Relaxed structures from a DFT study of an adlayer of atomic Br on N/Ti-terminated TiN(100)

They can include metastable forms and reference structures, such as a clean host or a free molecule. Learned potentials proposed many of the starting structures, and made any amorphous part.

A slab (Br7N48Ti48), relaxed in rev-vdW-DF2 with the first 48 atoms held:
103
Lattice="10.7848 0 0 -4.148 9.9552 0 0 0 22.5" pbc="T T F"
N 0.01 0 6
Ti 2.084 0.415 6
N 4.158 0.83 6
Ti 6.232 1.244 6
N 8.306 1.659 6
Ti -0.405 2.074 6
N 1.669 2.489 6
Ti 3.743 2.904 6
N 5.817 3.318 6
Ti 7.891 3.733 6
N -0.82 4.148 6
Ti 1.254 4.563 6
N 3.328 4.978 6
Ti 5.402 5.392 6
N 7.476 5.807 6
Ti -1.234 6.222 6
N 0.84 6.637 6
Ti 2.914 7.052 6
N 4.988 7.466 6
Ti 7.062 7.881 6
N -1.649 8.296 6
Ti 0.425 8.711 6
N 2.499 9.126 6
Ti 4.573 9.54 6
Ti 0.01 0 8.115
N 2.084 0.415 8.115
Ti 4.158 0.83 8.115
N 6.232 1.244 8.115
Ti 8.306 1.659 8.115
N -0.405 2.074 8.115
Ti 1.669 2.489 8.115
N 3.743 2.904 8.115
Ti 5.817 3.318 8.115
N 7.891 3.733 8.115
Ti -0.82 4.148 8.115
N 1.254 4.563 8.115
Ti 3.328 4.978 8.115
N 5.402 5.392 8.115
Ti 7.476 5.807 8.115
N -1.234 6.222 8.115
Ti 0.84 6.637 8.115
N 2.914 7.052 8.115
Ti 4.988 7.466 8.115
N 7.062 7.881 8.115
Ti -1.649 8.296 8.115
N 0.425 8.711 8.115
Ti 2.499 9.126 8.115
N 4.573 9.54 8.115
Ti 2.096 0.405 10.208
Ti 6.248 1.248 10.223
Ti -0.384 2.084 10.213
N 1.675 2.486 10.248
Ti 3.743 2.904 10.204
N 5.811 3.321 10.248
Ti 7.871 3.724 10.213
Ti 1.238 4.559 10.223
Ti 5.39 5.403 10.207
Ti -1.209 6.234 10.23
Ti 2.904 7.083 10.234
Ti 7.062 7.881 10.207
Ti 0.434 8.679 10.234
Ti 4.548 9.527 10.23
N 0.007 -0.001 10.251
N 4.167 0.822 10.257
N 8.313 1.66 10.289
N -0.827 4.147 10.289
N 3.32 4.985 10.257
N 7.479 5.808 10.251
N 0.843 6.63 10.283
N 4.982 7.473 10.265
N -1.643 8.29 10.265
N 2.495 9.132 10.283
Ti 4.16 0.832 12.248
N -0.347 2.04 12.241
N 7.832 3.766 12.239
Ti 3.326 4.975 12.248
Ti 7.462 5.808 12.236
Ti -4.125 9.954 12.236
N 2.096 0.408 12.271
N 6.236 1.284 12.289
N 3.743 2.904 12.263
N 1.25 4.523 12.289
N 5.391 5.398 12.271
N -1.25 6.205 12.341
N 2.922 7.063 12.324
N 7.061 7.881 12.269
N 0.416 8.699 12.324
N 4.588 9.557 12.34
Ti 8.312 1.7 12.38
Ti -0.825 4.108 12.384
Ti 1.692 2.475 12.486
Ti 5.795 3.331 12.486
Ti 0.833 6.611 12.513
Ti 4.995 7.463 12.505
Ti -1.657 8.299 12.505
Ti 2.505 9.152 12.512
Br 9.142 2.92 14.693
Br 1.911 2.392 14.876
Br 5.581 3.41 14.876
Br 0.975 6.229 14.895
Br 5.221 7.29 14.896
Br -1.883 8.47 14.896
Br 2.365 9.535 14.894

A slab (Br7N48Ti48), relaxed in rev-vdW-DF2 with the first 48 atoms held:
103
Lattice="10.7848 0 0 -4.148 9.9552 0 0 0 22.5" pbc="T T F"
N 0.01 0 6
Ti 2.084 0.415 6
N 4.158 0.83 6
Ti 6.232 1.244 6
N 8.306 1.659 6
Ti -0.405 2.074 6
N 1.669 2.489 6
Ti 3.743 2.904 6
N 5.817 3.318 6
Ti 7.891 3.733 6
N -0.82 4.148 6
Ti 1.254 4.563 6
N 3.328 4.978 6
Ti 5.402 5.392 6
N 7.476 5.807 6
Ti -1.234 6.222 6
N 0.84 6.637 6
Ti 2.914 7.052 6
N 4.988 7.466 6
Ti 7.062 7.881 6
N -1.649 8.296 6
Ti 0.425 8.711 6
N 2.499 9.126 6
Ti 4.573 9.54 6
Ti 0.01 0 8.115
N 2.084 0.415 8.115
Ti 4.158 0.83 8.115
N 6.232 1.244 8.115
Ti 8.306 1.659 8.115
N -0.405 2.074 8.115
Ti 1.669 2.489 8.115
N 3.743 2.904 8.115
Ti 5.817 3.318 8.115
N 7.891 3.733 8.115
Ti -0.82 4.148 8.115
N 1.254 4.563 8.115
Ti 3.328 4.978 8.115
N 5.402 5.392 8.115
Ti 7.476 5.807 8.115
N -1.234 6.222 8.115
Ti 0.84 6.637 8.115
N 2.914 7.052 8.115
Ti 4.988 7.466 8.115
N 7.062 7.881 8.115
Ti -1.649 8.296 8.115
N 0.425 8.711 8.115
Ti 2.499 9.126 8.115
N 4.573 9.54 8.115
Ti 2.061 0.418 10.226
Ti 6.255 1.242 10.226
Ti -0.39 2.095 10.235
Ti 3.755 2.895 10.21
Ti 7.903 3.713 10.226
Ti 1.233 4.531 10.211
Ti 5.415 5.385 10.21
Ti -1.247 6.23 10.21
Ti 2.935 7.083 10.21
Ti 7.05 7.902 10.226
Ti 0.413 8.72 10.21
Ti 4.558 9.519 10.235
N -0.002 0.008 10.298
N 4.158 0.83 10.258
N 8.318 1.651 10.298
N 1.677 2.49 10.265
N 5.828 3.311 10.258
N -0.822 4.156 10.265
N 3.327 4.979 10.251
N 7.476 5.807 10.258
N 0.842 6.636 10.251
N 4.99 7.459 10.265
N -1.66 8.303 10.258
N 2.491 9.125 10.265
Ti 3.342 4.968 12.233
Ti 0.826 6.646 12.233
N 2.07 0.418 12.31
Ti 4.158 0.83 12.252
N 6.246 1.242 12.31
N -0.357 2.146 12.256
N 3.773 2.91 12.269
N 7.899 3.721 12.31
N 1.268 4.582 12.316
N 5.408 5.363 12.269
Ti 7.477 5.807 12.252
N -1.24 6.252 12.269
N 2.901 7.032 12.315
N 7.054 7.893 12.31
N 0.395 8.705 12.269
N 4.525 9.469 12.256
Ti 10.772 0.015 12.393
Ti 8.329 1.644 12.393
Ti 1.692 2.507 12.495
Ti 5.833 3.308 12.507
Ti -0.812 4.176 12.495
Ti 4.98 7.438 12.495
Ti -1.665 8.307 12.506
Ti 2.476 9.108 12.494
Br 9.55 0.83 14.679
Br 2.052 2.465 14.882
Br 5.819 3.318 14.906
Br -0.988 4.493 14.882
Br 5.157 7.122 14.882
Br -1.65 8.297 14.905
Br 2.115 9.149 14.882

A slab (Br7N48Ti48), relaxed in rev-vdW-DF2 with the first 48 atoms held:
103
Lattice="10.7848 0 0 -4.148 9.9552 0 0 0 22.5" pbc="T T F"
N 0.01 0 6
Ti 2.084 0.415 6
N 4.158 0.83 6
Ti 6.232 1.244 6
N 8.306 1.659 6
Ti -0.405 2.074 6
N 1.669 2.489 6
Ti 3.743 2.904 6
N 5.817 3.318 6
Ti 7.891 3.733 6
N -0.82 4.148 6
Ti 1.254 4.563 6
N 3.328 4.978 6
Ti 5.402 5.392 6
N 7.476 5.807 6
Ti -1.234 6.222 6
N 0.84 6.637 6
Ti 2.914 7.052 6
N 4.988 7.466 6
Ti 7.062 7.881 6
N -1.649 8.296 6
Ti 0.425 8.711 6
N 2.499 9.126 6
Ti 4.573 9.54 6
Ti 0.01 0 8.115
N 2.084 0.415 8.115
Ti 4.158 0.83 8.115
N 6.232 1.244 8.115
Ti 8.306 1.659 8.115
N -0.405 2.074 8.115
Ti 1.669 2.489 8.115
N 3.743 2.904 8.115
Ti 5.817 3.318 8.115
N 7.891 3.733 8.115
Ti -0.82 4.148 8.115
N 1.254 4.563 8.115
Ti 3.328 4.978 8.115
N 5.402 5.392 8.115
Ti 7.476 5.807 8.115
N -1.234 6.222 8.115
Ti 0.84 6.637 8.115
N 2.914 7.052 8.115
Ti 4.988 7.466 8.115
N 7.062 7.881 8.115
Ti -1.649 8.296 8.115
N 0.425 8.711 8.115
Ti 2.499 9.126 8.115
N 4.573 9.54 8.115
Ti 2.093 0.414 10.208
Ti 6.222 1.248 10.212
Ti -0.385 2.112 10.216
Ti 3.734 2.932 10.232
Ti 7.884 3.741 10.212
Ti 1.261 4.534 10.23
Ti 5.373 5.39 10.232
Ti -1.23 6.213 10.21
Ti 2.943 7.056 10.23
Ti 7.065 7.873 10.208
N -1.645 8.293 10.246
Ti 0.435 8.71 10.21
Ti 4.546 9.507 10.216
N 0.005 0.003 10.258
N 4.157 0.836 10.257
N 8.31 1.657 10.253
N 1.673 2.484 10.277
N 5.811 3.323 10.266
N -0.819 4.149 10.263
N 3.322 4.982 10.282
N 7.47 5.806 10.257
N 0.848 6.631 10.262
N 4.993 7.464 10.277
N 2.498 9.125 10.263
Ti 8.297 1.665 12.234
Ti -4.127 9.948 12.246
N 2.091 0.383 12.261
Ti 4.161 0.82 12.25
N 6.231 1.249 12.273
N -0.422 2.069 12.316
N 3.744 2.905 12.327
N 7.886 3.733 12.273
N 1.231 4.546 12.304
N 5.402 5.391 12.327
Ti 7.486 5.809 12.25
N -1.23 6.227 12.278
Ti 0.831 6.643 12.251
N 2.92 7.08 12.304
N 7.094 7.887 12.261
N 0.422 8.705 12.278
N 4.571 9.559 12.316
Ti 1.661 2.455 12.494
Ti 5.821 3.316 12.511
Ti -0.828 4.151 12.498
Ti 3.312 4.988 12.52
Ti 5.015 7.487 12.494
Ti -1.644 8.293 12.484
Ti 2.493 9.133 12.499
Br 1.677 1.958 14.873
Br 6.03 3.176 14.9
Br -1.053 4.339 14.891
Br 2.985 5.207 14.888
Br 5.481 7.664 14.873
Br -1.593 8.258 14.882
Br 2.233 9.268 14.891

A slab (Br8N48Ti48), relaxed in rev-vdW-DF2 with the first 48 atoms held:
104
Lattice="10.7848 0 0 -4.148 9.9552 0 0 0 22.5" pbc="T T F"
N 0.01 0 6
Ti 2.084 0.415 6
N 4.158 0.83 6
Ti 6.232 1.244 6
N 8.306 1.659 6
Ti -0.405 2.074 6
N 1.669 2.489 6
Ti 3.743 2.904 6
N 5.817 3.318 6
Ti 7.891 3.733 6
N -0.82 4.148 6
Ti 1.254 4.563 6
N 3.328 4.978 6
Ti 5.402 5.392 6
N 7.476 5.807 6
Ti -1.234 6.222 6
N 0.84 6.637 6
Ti 2.914 7.052 6
N 4.988 7.466 6
Ti 7.062 7.881 6
N -1.649 8.296 6
Ti 0.425 8.711 6
N 2.499 9.126 6
Ti 4.573 9.54 6
Ti 0.01 0 8.115
N 2.084 0.415 8.115
Ti 4.158 0.83 8.115
N 6.232 1.244 8.115
Ti 8.306 1.659 8.115
N -0.405 2.074 8.115
Ti 1.669 2.489 8.115
N 3.743 2.904 8.115
Ti 5.817 3.318 8.115
N 7.891 3.733 8.115
Ti -0.82 4.148 8.115
N 1.254 4.563 8.115
Ti 3.328 4.978 8.115
N 5.402 5.392 8.115
Ti 7.476 5.807 8.115
N -1.234 6.222 8.115
Ti 0.84 6.637 8.115
N 2.914 7.052 8.115
Ti 4.988 7.466 8.115
N 7.062 7.881 8.115
Ti -1.649 8.296 8.115
N 0.425 8.711 8.115
Ti 2.499 9.126 8.115
N 4.573 9.54 8.115
Ti 2.082 0.419 10.203
Ti 6.258 1.259 10.23
Ti -0.416 2.104 10.222
Ti 3.747 2.934 10.23
Ti 7.887 3.703 10.23
Ti 1.265 4.533 10.222
Ti 5.375 5.377 10.23
Ti -1.233 6.218 10.203
Ti 2.945 7.053 10.222
Ti 7.057 7.881 10.203
N -1.649 8.296 10.239
Ti 0.429 8.711 10.203
Ti 4.541 9.539 10.222
N 0.003 0.004 10.265
N 4.163 0.837 10.26
N 8.311 1.656 10.278
N 1.671 2.486 10.267
N 5.817 3.318 10.273
N -0.822 4.151 10.267
N 3.323 4.981 10.278
N 7.471 5.799 10.26
N 0.846 6.632 10.265
N 4.991 7.465 10.267
N 2.495 9.126 10.267
Ti 4.152 0.821 12.244
Ti 7.482 5.816 12.244
N 2.089 0.393 12.255
N 6.234 1.242 12.313
N -0.39 2.089 12.282
N 3.74 2.905 12.313
N 7.893 3.732 12.313
N 1.238 4.547 12.281
N 5.4 5.394 12.313
N -1.24 6.244 12.255
Ti 0.825 6.646 12.258
N 2.922 7.071 12.281
N 7.084 7.884 12.255
N 0.402 8.707 12.255
N 4.564 9.52 12.281
Ti -4.125 9.946 12.258
Ti 8.333 1.641 12.508
Ti 1.661 2.457 12.496
Ti 5.817 3.318 12.538
Ti -0.813 4.179 12.496
Ti 3.3 4.995 12.508
Ti 5.014 7.485 12.496
Ti -1.65 8.296 12.468
Ti 2.472 9.106 12.496
Br 8.737 1.37 14.863
Br 1.683 1.984 14.865
Br 5.817 3.317 14.922
Br -0.835 4.652 14.865
Br 2.897 5.264 14.863
Br 5.458 7.646 14.865
Br -1.65 8.296 14.863
Br 2.027 8.944 14.865

A slab (Br8N48Ti48), relaxed in rev-vdW-DF2 with the first 48 atoms held:
104
Lattice="10.7848 0 0 -4.148 9.9552 0 0 0 22.5" pbc="T T F"
N 0.01 0 6
Ti 2.084 0.415 6
N 4.158 0.83 6
Ti 6.232 1.244 6
N 8.306 1.659 6
Ti -0.405 2.074 6
N 1.669 2.489 6
Ti 3.743 2.904 6
N 5.817 3.318 6
Ti 7.891 3.733 6
N -0.82 4.148 6
Ti 1.254 4.563 6
N 3.328 4.978 6
Ti 5.402 5.392 6
N 7.476 5.807 6
Ti -1.234 6.222 6
N 0.84 6.637 6
Ti 2.914 7.052 6
N 4.988 7.466 6
Ti 7.062 7.881 6
N -1.649 8.296 6
Ti 0.425 8.711 6
N 2.499 9.126 6
Ti 4.573 9.54 6
Ti 0.01 0 8.115
N 2.084 0.415 8.115
Ti 4.158 0.83 8.115
N 6.232 1.244 8.115
Ti 8.306 1.659 8.115
N -0.405 2.074 8.115
Ti 1.669 2.489 8.115
N 3.743 2.904 8.115
Ti 5.817 3.318 8.115
N 7.891 3.733 8.115
Ti -0.82 4.148 8.115
N 1.254 4.563 8.115
Ti 3.328 4.978 8.115
N 5.402 5.392 8.115
Ti 7.476 5.807 8.115
N -1.234 6.222 8.115
Ti 0.84 6.637 8.115
N 2.914 7.052 8.115
Ti 4.988 7.466 8.115
N 7.062 7.881 8.115
Ti -1.649 8.296 8.115
N 0.425 8.711 8.115
Ti 2.499 9.126 8.115
N 4.573 9.54 8.115
Ti 2.114 0.428 10.226
Ti 6.222 1.287 10.223
Ti -0.409 2.102 10.221
Ti 7.895 3.705 10.221
Ti 1.264 4.52 10.223
Ti 5.371 5.379 10.226
Ti -1.232 6.213 10.202
Ti 2.945 7.029 10.212
Ti 7.061 7.881 10.201
Ti 0.392 8.733 10.212
Ti 4.569 9.55 10.202
N 0.016 0.006 10.264
N 4.164 0.838 10.282
N 8.307 1.659 10.26
N 1.674 2.48 10.281
Ti 3.743 2.903 10.251
N 5.812 3.327 10.281
N -0.821 4.148 10.26
N 3.321 4.969 10.282
N 7.469 5.801 10.264
N 0.844 6.634 10.26
N 4.989 7.466 10.254
N -1.651 8.296 10.254
N 2.494 9.127 10.26
N -1.236 6.231 12.248
Ti 0.829 6.639 12.243
Ti 2.508 9.123 12.243
N 4.573 9.531 12.247
N 2.103 0.385 12.289
N 6.256 1.265 12.281
N -0.417 2.077 12.28
N 7.902 3.73 12.28
N 1.229 4.541 12.281
N 5.382 5.422 12.289
Ti 7.481 5.822 12.256
N 2.907 7.082 12.293
N 7.061 7.881 12.256
N 0.43 8.68 12.293
Ti 6.641 9.94 12.256
N 3.742 2.903 12.358
Ti 4.2 0.814 12.506
Ti 8.316 1.636 12.491
Ti 1.652 2.444 12.526
Ti 5.833 3.363 12.526
Ti -0.831 4.17 12.491
Ti 3.285 4.992 12.506
Ti 4.998 7.482 12.478
Ti -1.66 8.28 12.478
Br 4.667 0.558 14.87
Br 8.446 1.242 14.857
Br 1.417 1.989 14.878
Br 6.067 3.817 14.878
Br -0.962 4.564 14.858
Br 2.817 5.247 14.87
Br 5.23 7.733 14.86
Br -1.893 8.028 14.859

A slab (Br8N48Ti48), relaxed in rev-vdW-DF2 with the first 48 atoms held:
104
Lattice="10.7848 0 0 -4.148 9.9552 0 0 0 22.5" pbc="T T F"
N 0.01 0 6
Ti 2.084 0.415 6
N 4.158 0.83 6
Ti 6.232 1.244 6
N 8.306 1.659 6
Ti -0.405 2.074 6
N 1.669 2.489 6
Ti 3.743 2.904 6
N 5.817 3.318 6
Ti 7.891 3.733 6
N -0.82 4.148 6
Ti 1.254 4.563 6
N 3.328 4.978 6
Ti 5.402 5.392 6
N 7.476 5.807 6
Ti -1.234 6.222 6
N 0.84 6.637 6
Ti 2.914 7.052 6
N 4.988 7.466 6
Ti 7.062 7.881 6
N -1.649 8.296 6
Ti 0.425 8.711 6
N 2.499 9.126 6
Ti 4.573 9.54 6
Ti 0.01 0 8.115
N 2.084 0.415 8.115
Ti 4.158 0.83 8.115
N 6.232 1.244 8.115
Ti 8.306 1.659 8.115
N -0.405 2.074 8.115
Ti 1.669 2.489 8.115
N 3.743 2.904 8.115
Ti 5.817 3.318 8.115
N 7.891 3.733 8.115
Ti -0.82 4.148 8.115
N 1.254 4.563 8.115
Ti 3.328 4.978 8.115
N 5.402 5.392 8.115
Ti 7.476 5.807 8.115
N -1.234 6.222 8.115
Ti 0.84 6.637 8.115
N 2.914 7.052 8.115
Ti 4.988 7.466 8.115
N 7.062 7.881 8.115
Ti -1.649 8.296 8.115
N 0.425 8.711 8.115
Ti 2.499 9.126 8.115
N 4.573 9.54 8.115
Ti 2.057 0.399 10.229
Ti 6.234 1.241 10.202
Ti -0.373 2.075 10.222
Ti 3.74 2.904 10.202
N 5.817 3.318 10.24
Ti 7.895 3.733 10.202
Ti 1.223 4.562 10.222
Ti 5.401 5.396 10.202
Ti -1.208 6.238 10.229
Ti 2.902 7.081 10.222
Ti 7.065 7.912 10.229
Ti 0.421 8.68 10.229
Ti 4.584 9.511 10.222
N 0.005 0.003 10.278
N 4.153 0.822 10.26
N 8.313 1.655 10.265
N 1.673 2.488 10.267
N -0.823 4.149 10.267
N 3.322 4.982 10.265
N 7.481 5.815 10.26
N 0.844 6.634 10.278
N 4.989 7.463 10.267
N -1.649 8.296 10.273
N 2.497 9.129 10.267
Ti 4.164 0.839 12.244
Ti 7.47 5.798 12.244
N 2.082 0.417 12.313
N 6.226 1.267 12.255
Ti 8.293 1.668 12.259
N -0.396 2.094 12.281
N 3.766 2.907 12.256
N 7.869 3.73 12.255
N 1.246 4.543 12.281
Ti 3.342 4.969 12.259
N 5.408 5.37 12.255
N -1.232 6.221 12.313
N 2.929 7.067 12.281
N 7.059 7.882 12.313
N 0.427 8.71 12.313
N 4.557 9.525 12.281
Ti 10.768 0.018 12.508
Ti 1.695 2.507 12.495
Ti 5.817 3.318 12.468
Ti -0.846 4.13 12.495
Ti 0.867 6.619 12.509
Ti 4.981 7.435 12.495
Ti -1.649 8.296 12.537
Ti 2.505 9.157 12.496
Br 10.355 0.292 14.86
Br 2.138 2.667 14.865
Br 5.818 3.318 14.863
Br -1.288 3.97 14.865
Br 1.278 6.344 14.861
Br 5.003 6.962 14.864
Br -1.65 8.296 14.922
Br 2.483 9.629 14.865

A slab (Br8N48Ti48), relaxed in rev-vdW-DF2 with the first 48 atoms held:
104
Lattice="10.7848 0 0 -4.148 9.9552 0 0 0 22.5" pbc="T T F"
N 0.01 0 6
Ti 2.084 0.415 6
N 4.158 0.83 6
Ti 6.232 1.244 6
N 8.306 1.659 6
Ti -0.405 2.074 6
N 1.669 2.489 6
Ti 3.743 2.904 6
N 5.817 3.318 6
Ti 7.891 3.733 6
N -0.82 4.148 6
Ti 1.254 4.563 6
N 3.328 4.978 6
Ti 5.402 5.392 6
N 7.476 5.807 6
Ti -1.234 6.222 6
N 0.84 6.637 6
Ti 2.914 7.052 6
N 4.988 7.466 6
Ti 7.062 7.881 6
N -1.649 8.296 6
Ti 0.425 8.711 6
N 2.499 9.126 6
Ti 4.573 9.54 6
Ti 0.01 0 8.115
N 2.084 0.415 8.115
Ti 4.158 0.83 8.115
N 6.232 1.244 8.115
Ti 8.306 1.659 8.115
N -0.405 2.074 8.115
Ti 1.669 2.489 8.115
N 3.743 2.904 8.115
Ti 5.817 3.318 8.115
N 7.891 3.733 8.115
Ti -0.82 4.148 8.115
N 1.254 4.563 8.115
Ti 3.328 4.978 8.115
N 5.402 5.392 8.115
Ti 7.476 5.807 8.115
N -1.234 6.222 8.115
Ti 0.84 6.637 8.115
N 2.914 7.052 8.115
Ti 4.988 7.466 8.115
N 7.062 7.881 8.115
Ti -1.649 8.296 8.115
N 0.425 8.711 8.115
Ti 2.499 9.126 8.115
N 4.573 9.54 8.115
Ti 2.083 0.419 10.202
Ti 6.259 1.26 10.23
Ti -0.416 2.104 10.222
Ti 3.747 2.934 10.23
Ti 7.887 3.702 10.23
Ti 1.266 4.533 10.222
Ti 5.376 5.377 10.23
Ti -1.233 6.218 10.202
Ti 2.946 7.053 10.222
Ti 7.057 7.881 10.202
N -1.649 8.296 10.239
Ti 0.429 8.711 10.202
Ti 4.541 9.539 10.222
N 0.004 0.004 10.265
N 4.163 0.838 10.26
N 8.311 1.656 10.278
N 1.671 2.486 10.267
N 5.817 3.318 10.273
N -0.822 4.151 10.267
N 3.323 4.981 10.278
N 7.471 5.799 10.261
N 0.846 6.633 10.265
N 4.991 7.466 10.267
N 2.495 9.126 10.268
Ti 4.152 0.821 12.244
Ti 7.483 5.816 12.244
N 2.089 0.393 12.255
N 6.234 1.243 12.313
N -0.389 2.09 12.282
N 3.741 2.905 12.313
N 7.893 3.732 12.313
N 1.239 4.548 12.281
N 5.4 5.394 12.313
N -1.24 6.244 12.255
Ti 0.825 6.646 12.258
N 2.922 7.072 12.282
N 7.084 7.885 12.255
N 0.402 8.707 12.255
N 4.564 9.52 12.282
Ti -4.124 9.946 12.258
Ti 8.334 1.641 12.508
Ti 1.662 2.457 12.496
Ti 5.817 3.318 12.539
Ti -0.812 4.18 12.496
Ti 3.3 4.996 12.508
Ti 5.014 7.485 12.497
Ti -1.649 8.296 12.467
Ti 2.472 9.107 12.496
Br 8.738 1.372 14.863
Br 1.685 1.984 14.865
Br 5.817 3.319 14.922
Br -0.834 4.652 14.865
Br 2.896 5.266 14.863
Br 5.459 7.646 14.866
Br -1.649 8.296 14.863
Br 2.028 8.946 14.865

A slab (Br9N48Ti48), relaxed in rev-vdW-DF2 with the first 48 atoms held:
105
Lattice="10.7848 0 0 -4.148 9.9552 0 0 0 22.5" pbc="T T F"
N 0.01 0 6
Ti 2.084 0.415 6
N 4.158 0.83 6
Ti 6.232 1.244 6
N 8.306 1.659 6
Ti -0.405 2.074 6
N 1.669 2.489 6
Ti 3.743 2.904 6
N 5.817 3.318 6
Ti 7.891 3.733 6
N -0.82 4.148 6
Ti 1.254 4.563 6
N 3.328 4.978 6
Ti 5.402 5.392 6
N 7.476 5.807 6
Ti -1.234 6.222 6
N 0.84 6.637 6
Ti 2.914 7.052 6
N 4.988 7.466 6
Ti 7.062 7.881 6
N -1.649 8.296 6
Ti 0.425 8.711 6
N 2.499 9.126 6
Ti 4.573 9.54 6
Ti 0.01 0 8.115
N 2.084 0.415 8.115
Ti 4.158 0.83 8.115
N 6.232 1.244 8.115
Ti 8.306 1.659 8.115
N -0.405 2.074 8.115
Ti 1.669 2.489 8.115
N 3.743 2.904 8.115
Ti 5.817 3.318 8.115
N 7.891 3.733 8.115
Ti -0.82 4.148 8.115
N 1.254 4.563 8.115
Ti 3.328 4.978 8.115
N 5.402 5.392 8.115
Ti 7.476 5.807 8.115
N -1.234 6.222 8.115
Ti 0.84 6.637 8.115
N 2.914 7.052 8.115
Ti 4.988 7.466 8.115
N 7.062 7.881 8.115
Ti -1.649 8.296 8.115
N 0.425 8.711 8.115
Ti 2.499 9.126 8.115
N 4.573 9.54 8.115
Ti 2.061 0.398 10.232
Ti 6.246 1.263 10.231
Ti -0.419 2.056 10.231
Ti 3.767 2.921 10.232
Ti 7.88 3.713 10.231
Ti 1.253 4.538 10.212
Ti 5.396 5.364 10.232
Ti -1.257 6.211 10.212
Ti 2.936 7.063 10.212
Ti 7.069 7.91 10.232
Ti 0.427 8.736 10.212
Ti 4.584 9.561 10.231
N 0.01 0 10.275
N 4.159 0.839 10.28
N 8.306 1.659 10.253
N 1.669 2.479 10.28
N 5.817 3.318 10.275
N -0.823 4.143 10.264
N 3.323 4.982 10.251
N 7.468 5.804 10.28
N 0.84 6.637 10.261
N 4.997 7.47 10.28
N -1.643 8.292 10.251
N 2.503 9.131 10.264
N 2.103 0.374 12.264
N 6.251 1.25 12.266
N -0.422 2.068 12.266
N 3.726 2.945 12.264
N 7.894 3.715 12.266
N 1.25 4.548 12.265
N 5.358 5.394 12.264
N -1.245 6.212 12.265
Ti 0.84 6.637 12.252
N 2.926 7.062 12.265
N 7.107 7.881 12.264
N 0.431 8.726 12.265
N 4.572 9.559 12.266
Ti 4.194 0.863 12.367
Ti 8.307 1.659 12.449
Ti 1.635 2.456 12.367
Ti 7.46 5.762 12.367
Ti 5.006 7.512 12.367
Ti -0.791 4.19 12.503
Ti 3.31 4.991 12.457
Ti -1.629 8.284 12.457
Ti 2.472 9.084 12.503
Ti 5.803 3.329 12.78
Ti -4.122 9.945 12.78
Br 1.08 1.442 14.756
Br 8.307 1.659 14.843
Br 4.749 1.877 14.756
Br 6.738 4.86 14.756
Br 5.728 8.414 14.756
Br -0.514 4.606 14.858
Br 3.12 5.118 14.855
Br -1.438 8.157 14.855
Br 2.195 8.669 14.858

A slab (Br9N48Ti48), relaxed in rev-vdW-DF2 with the first 48 atoms held:
105
Lattice="10.7848 0 0 -4.148 9.9552 0 0 0 22.5" pbc="T T F"
N 0.01 0 6
Ti 2.084 0.415 6
N 4.158 0.83 6
Ti 6.232 1.244 6
N 8.306 1.659 6
Ti -0.405 2.074 6
N 1.669 2.489 6
Ti 3.743 2.904 6
N 5.817 3.318 6
Ti 7.891 3.733 6
N -0.82 4.148 6
Ti 1.254 4.563 6
N 3.328 4.978 6
Ti 5.402 5.392 6
N 7.476 5.807 6
Ti -1.234 6.222 6
N 0.84 6.637 6
Ti 2.914 7.052 6
N 4.988 7.466 6
Ti 7.062 7.881 6
N -1.649 8.296 6
Ti 0.425 8.711 6
N 2.499 9.126 6
Ti 4.573 9.54 6
Ti 0.01 0 8.115
N 2.084 0.415 8.115
Ti 4.158 0.83 8.115
N 6.232 1.244 8.115
Ti 8.306 1.659 8.115
N -0.405 2.074 8.115
Ti 1.669 2.489 8.115
N 3.743 2.904 8.115
Ti 5.817 3.318 8.115
N 7.891 3.733 8.115
Ti -0.82 4.148 8.115
N 1.254 4.563 8.115
Ti 3.328 4.978 8.115
N 5.402 5.392 8.115
Ti 7.476 5.807 8.115
N -1.234 6.222 8.115
Ti 0.84 6.637 8.115
N 2.914 7.052 8.115
Ti 4.988 7.466 8.115
N 7.062 7.881 8.115
Ti -1.649 8.296 8.115
N 0.425 8.711 8.115
Ti 2.499 9.126 8.115
N 4.573 9.54 8.115
Ti 2.116 0.42 10.216
Ti 6.23 1.223 10.214
N 8.306 1.659 10.246
Ti -0.403 2.096 10.214
Ti 3.711 2.898 10.216
Ti 7.911 3.744 10.214
Ti 1.267 4.585 10.239
Ti 5.395 5.424 10.216
Ti -1.218 6.242 10.239
Ti 2.898 7.031 10.239
Ti 7.069 7.85 10.216
Ti 0.412 8.689 10.239
Ti 4.554 9.53 10.214
N 0.009 0.001 10.272
N 4.163 0.827 10.268
N 1.664 2.492 10.268
N 5.818 3.318 10.272
N -0.811 4.161 10.283
N 3.334 4.974 10.256
N 7.481 5.804 10.268
N 0.84 6.637 10.27
N 4.983 7.469 10.268
N -1.655 8.3 10.256
N 2.49 9.112 10.283
Ti -0.005 0.011 12.266
N 2.093 0.423 12.267
N 6.253 1.235 12.266
N -0.425 2.084 12.266
N 3.734 2.896 12.267
Ti 5.833 3.308 12.266
N 7.908 3.718 12.266
N 1.292 4.565 12.275
N 5.406 5.404 12.267
N -1.247 6.258 12.275
N 2.927 7.016 12.275
N 7.058 7.87 12.267
N 0.387 8.71 12.275
N 4.556 9.556 12.266
Ti -0.798 4.179 12.36
Ti 2.477 9.093 12.36
Ti 4.18 0.868 12.493
Ti 8.306 1.659 12.478
Ti 1.647 2.451 12.494
Ti 3.35 4.963 12.473
Ti 7.45 5.772 12.493
Ti 5.014 7.502 12.493
Ti -1.671 8.311 12.473
Ti 0.839 6.636 12.814
Br 4.597 1.272 14.845
Br 1.231 2.045 14.844
Br -0.1 5.227 14.765
Br 7.236 5.232 14.844
Br 1.778 8.044 14.765
Br 5.228 8.041 14.845
Br 8.306 1.659 14.871
Br 3.559 4.823 14.856
Br -1.881 8.45 14.856
